Relaxed surfaces of WBi2MoTi4 (P4/mmm)

Miller indices refer to the conventional cell with roughly a = 4.8 Å, c = 6.2 Å. A slab's termination, or an adsorbate's site, needn't be the most stable one. Unless it was free, the lattice is the bulk crystal's, which may come from another functional.

A (001) slab (8 Bi, 4 Mo, 16 Ti and 4 W atoms), relaxed in RPBE:
32
Lattice="6.9747 0 0 0 6.9747 0 0 0 27.1295" pbc="T T F"
Bi 0 0 7.386
Bi 3.487 0 7.407
Ti 1.737 1.87 9.043
Ti 5.238 1.87 9.043
Ti 1.737 5.105 9.043
Ti 5.238 5.105 9.043
Mo 0 3.487 10.444
W 3.487 3.487 10.439
W 0 0 10.468
Mo 3.487 0 10.478
Ti 1.745 1.728 11.825
Ti 5.229 1.728 11.825
Ti 1.745 5.247 11.825
Ti 5.229 5.247 11.825
Bi 0 0 13.566
Bi 3.487 0 13.569
Bi 0 3.487 13.56
Bi 3.487 3.487 13.563
Ti 1.742 1.759 15.304
Ti 5.233 1.759 15.304
Ti 1.742 5.216 15.304
Ti 5.233 5.216 15.304
W 0 0 16.691
Mo 3.487 0 16.685
Mo 0 3.487 16.651
W 3.487 3.487 16.662
Ti 1.751 1.617 18.087
Ti 5.224 1.617 18.087
Ti 1.751 5.357 18.087
Ti 5.224 5.357 18.087
Bi 0 3.487 19.722
Bi 3.487 3.487 19.744

A (001) slab with H added as an adsorbate (8 Bi, 1 H, 4 Mo, 16 Ti and 4 W atoms), relaxed in RPBE with the first 22 atoms held:
33
Lattice="6.9747 0 0 0 6.9747 0 0 0 27.1295" pbc="T T F"
Bi 0 0 6.136
Bi 3.487 0 6.157
Ti 1.737 1.87 7.793
Ti 5.238 1.87 7.793
Ti 1.737 5.105 7.793
Ti 5.238 5.105 7.793
W 0 0 9.218
Mo 3.487 0 9.228
Mo 0 3.487 9.194
W 3.487 3.487 9.189
Ti 1.745 1.728 10.575
Ti 5.229 1.728 10.575
Ti 1.745 5.247 10.575
Ti 5.229 5.247 10.575
Bi 0 0 12.316
Bi 3.487 0 12.319
Bi 0 3.487 12.31
Bi 3.487 3.487 12.313
Ti 1.742 1.759 14.054
Ti 5.233 1.759 14.054
Ti 1.742 5.216 14.054
Ti 5.233 5.216 14.054
W 0 0 15.439
Mo 3.487 0 15.424
Mo 0 3.487 15.406
W 3.487 3.487 15.413
Ti 1.735 1.639 16.823
Ti 5.24 1.639 16.823
Ti 1.735 5.335 16.823
Ti 5.24 5.335 16.823
H 3.487 0 17.258
Bi 0 3.487 18.484
Bi 3.487 3.487 18.504

A (001) slab with H added as an adsorbate (8 Bi, 1 H, 4 Mo, 16 Ti and 4 W atoms), relaxed in RPBE with the first 22 atoms held:
33
Lattice="6.9747 0 0 0 6.9747 0 0 0 27.1295" pbc="T T F"
Bi 0 0 6.136
Bi 3.487 0 6.157
Ti 1.737 1.87 7.793
Ti 5.238 1.87 7.793
Ti 1.737 5.105 7.793
Ti 5.238 5.105 7.793
W 0 0 9.218
Mo 3.487 0 9.228
Mo 0 3.487 9.194
W 3.487 3.487 9.189
Ti 1.745 1.728 10.575
Ti 5.229 1.728 10.575
Ti 1.745 5.247 10.575
Ti 5.229 5.247 10.575
Bi 0 0 12.316
Bi 3.487 0 12.319
Bi 0 3.487 12.31
Bi 3.487 3.487 12.313
Ti 1.742 1.759 14.054
Ti 5.233 1.759 14.054
Ti 1.742 5.216 14.054
Ti 5.233 5.216 14.054
Mo 3.474 0.001 15.428
Mo 0.002 3.487 15.408
W 3.488 3.487 15.411
W 6.972 6.974 15.436
Ti 1.731 1.627 16.834
Ti 5.263 1.653 16.813
Ti 1.737 5.344 16.835
Ti 5.257 5.32 16.815
H 3.152 6.97 17.239
Bi 0.018 3.488 18.49
Bi 3.496 3.48 18.501
